Relaxed surfaces of W6MgO12 (R-3)

Miller indices refer to the conventional cell with roughly a = 10.3 Å, c = 7.3 Å. A slab's termination, or an adsorbate's site, needn't be the most stable one. Unless it was free, the lattice is the bulk crystal's, which may come from another functional.

A (11-20) slab with H added as an adsorbate (1 H, 2 Mg, 24 O and 12 W atoms, net moment 1 μB), relaxed in r2SCAN with the first 26 atoms held:
39
Lattice="6.453 0 0 2.7961 6.8052 0 0 0 25.3938" pbc="T T F"
O 7.103 3.742 6.226
O 3.174 2.698 6.842
W 1.349 2.349 7.352
O 2.554 5.438 7.372
O 5.976 1.686 7.812
W 7.168 4.804 7.836
O 5.25 4.377 8.187
O 1.908 0.708 8.405
W 3.202 3.884 8.369
Mg 6.445 0.017 8.865
O 7.341 6.094 9.292
W 6.067 2.928 9.357
O 4.013 2.467 9.579
W 2.095 1.951 9.894
O 3.292 5.175 9.95
O 6.666 1.407 10.364
W 7.984 4.545 10.397
O 6.054 4.248 10.905
O 2.552 0.391 11.291
O 2.072 3.012 11.603
O 7.82 5.959 11.989
O 4.412 1.995 12.53
W 5.89 5.663 12.496
O 4.128 5.033 12.944
W 2.529 1.452 13
O 0.611 0.935 13.315
W 5.008 0.457 13.529
O 6.529 4.112 13.593
Mg 4.655 3.382 14.019
O 2.719 2.708 14.508
W 4.222 6.328 14.537
O 8.657 5.874 14.794
W 6.71 5.403 15.021
O 5.098 1.72 15.108
W 3.25 1.115 15.5
O 4.869 4.753 15.514
O 1.488 0.673 16.132
O 6.907 6.528 16.799
H 7.831 6.749 16.993

A (11-20) slab with H added as an adsorbate (1 H, 2 Mg, 24 O and 12 W atoms, net moment 1 μB), relaxed in r2SCAN with the first 26 atoms held:
39
Lattice="6.453 0 0 2.7961 6.8052 0 0 0 25.3938" pbc="T T F"
O 7.103 3.742 6.226
O 3.174 2.698 6.842
W 1.349 2.349 7.352
O 2.554 5.438 7.372
O 5.976 1.686 7.812
W 7.168 4.804 7.836
O 5.25 4.377 8.187
O 1.908 0.708 8.405
W 3.202 3.884 8.369
Mg 6.445 0.017 8.865
O 7.341 6.094 9.292
W 6.067 2.928 9.357
O 4.013 2.467 9.579
W 2.095 1.951 9.894
O 3.292 5.175 9.95
O 6.666 1.407 10.364
W 7.984 4.545 10.397
O 6.054 4.248 10.905
O 2.552 0.391 11.291
O 2.072 3.012 11.603
O 7.82 5.959 11.989
O 4.412 1.995 12.53
W 5.89 5.663 12.496
O 4.128 5.033 12.944
W 2.529 1.452 13
O 0.611 0.935 13.315
W 5.017 0.456 13.521
O 6.549 4.117 13.594
Mg 4.651 3.386 14.022
O 2.733 2.715 14.51
W 4.228 6.338 14.541
O 8.65 5.862 14.789
W 6.726 5.395 15.018
O 5.108 1.72 15.1
W 3.273 1.108 15.49
O 4.89 4.757 15.527
O 1.496 0.659 16.13
O 6.759 6.448 16.834
H 6.062 6.173 17.446

A (11-20) slab with H added as an adsorbate (1 H, 2 Mg, 24 O and 12 W atoms, net moment 1 μB), relaxed in r2SCAN with the first 26 atoms held:
39
Lattice="6.453 0 0 2.7961 6.8052 0 0 0 25.3938" pbc="T T F"
O 7.103 3.742 6.226
O 3.174 2.698 6.842
W 1.349 2.349 7.352
O 2.554 5.438 7.372
O 5.976 1.686 7.812
W 7.168 4.804 7.836
O 5.25 4.377 8.187
O 1.908 0.708 8.405
W 3.202 3.884 8.369
Mg 6.445 0.017 8.865
O 7.341 6.094 9.292
W 6.067 2.928 9.357
O 4.013 2.467 9.579
W 2.095 1.951 9.894
O 3.292 5.175 9.95
O 6.666 1.407 10.364
W 7.984 4.545 10.397
O 6.054 4.248 10.905
O 2.552 0.391 11.291
O 2.072 3.012 11.603
O 7.82 5.959 11.989
O 4.412 1.995 12.53
W 5.89 5.663 12.496
O 4.128 5.033 12.944
W 2.529 1.452 13
O 0.611 0.935 13.315
W 4.996 0.469 13.53
O 6.51 4.119 13.62
Mg 4.631 3.381 14.05
O 2.713 2.713 14.461
W 4.166 6.312 14.54
O 8.628 5.814 14.708
O 5.136 1.705 15.061
W 6.712 5.406 15.082
O 4.851 4.778 15.522
W 3.314 1.114 15.599
O 1.469 0.69 16.013
O 6.75 6.431 16.679
H 3.562 2.267 16.879

A (11-20) slab (2 Mg, 24 O and 12 W atoms), relaxed in HSE06+D4 with the first 26 atoms held:
38
Lattice="6.453 0 0 2.7961 6.8052 0 0 0 25.3938" pbc="T T F"
O 7.103 3.742 6.226
O 3.174 2.698 6.842
W 1.349 2.349 7.352
O 2.554 5.438 7.372
O 5.976 1.686 7.812
W 7.168 4.804 7.836
O 5.25 4.377 8.187
O 1.908 0.708 8.405
W 3.202 3.884 8.369
Mg 6.445 0.017 8.865
O 7.341 6.094 9.292
W 6.067 2.928 9.357
O 4.013 2.467 9.579
W 2.095 1.951 9.894
O 3.292 5.175 9.95
O 6.666 1.407 10.364
W 7.984 4.545 10.397
O 6.054 4.248 10.905
O 2.552 0.391 11.291
O 2.072 3.012 11.603
O 7.82 5.959 11.989
O 4.412 1.995 12.53
W 5.89 5.663 12.496
O 4.128 5.033 12.944
W 2.529 1.452 13
O 0.611 0.935 13.315
W 5.006 0.476 13.518
O 6.531 4.126 13.587
Mg 4.635 3.386 14.016
O 2.718 2.685 14.476
W 4.22 6.324 14.501
O 8.618 5.843 14.678
W 6.705 5.411 15.035
O 5.093 1.711 15.061
W 3.278 1.049 15.518
O 4.875 4.778 15.498
O 1.464 0.696 16.027
O 6.775 6.463 16.635

A (11-20) slab with H added as an adsorbate (1 H, 2 Mg, 24 O and 12 W atoms, net moment 1 μB), relaxed in HSE06+D4 with the first 26 atoms held:
39
Lattice="6.453 0 0 2.7961 6.8052 0 0 0 25.3938" pbc="T T F"
O 7.103 3.742 6.226
O 3.174 2.698 6.842
W 1.349 2.349 7.352
O 2.554 5.438 7.372
O 5.976 1.686 7.812
W 7.168 4.804 7.836
O 5.25 4.377 8.187
O 1.908 0.708 8.405
W 3.202 3.884 8.369
Mg 6.445 0.017 8.865
O 7.341 6.094 9.292
W 6.067 2.928 9.357
O 4.013 2.467 9.579
W 2.095 1.951 9.894
O 3.292 5.175 9.95
O 6.666 1.407 10.364
W 7.984 4.545 10.397
O 6.054 4.248 10.905
O 2.552 0.391 11.291
O 2.072 3.012 11.603
O 7.82 5.959 11.989
O 4.412 1.995 12.53
W 5.89 5.663 12.496
O 4.128 5.033 12.944
W 2.529 1.452 13
O 0.611 0.935 13.315
W 5.005 0.458 13.507
O 6.507 4.121 13.574
Mg 4.655 3.383 14.006
O 2.711 2.691 14.488
W 4.222 6.323 14.508
O 8.658 5.904 14.754
W 6.708 5.41 15.012
O 5.086 1.71 15.085
W 3.251 1.107 15.484
O 4.858 4.756 15.482
O 1.509 0.664 16.109
O 6.944 6.543 16.765
H 7.865 6.775 16.942
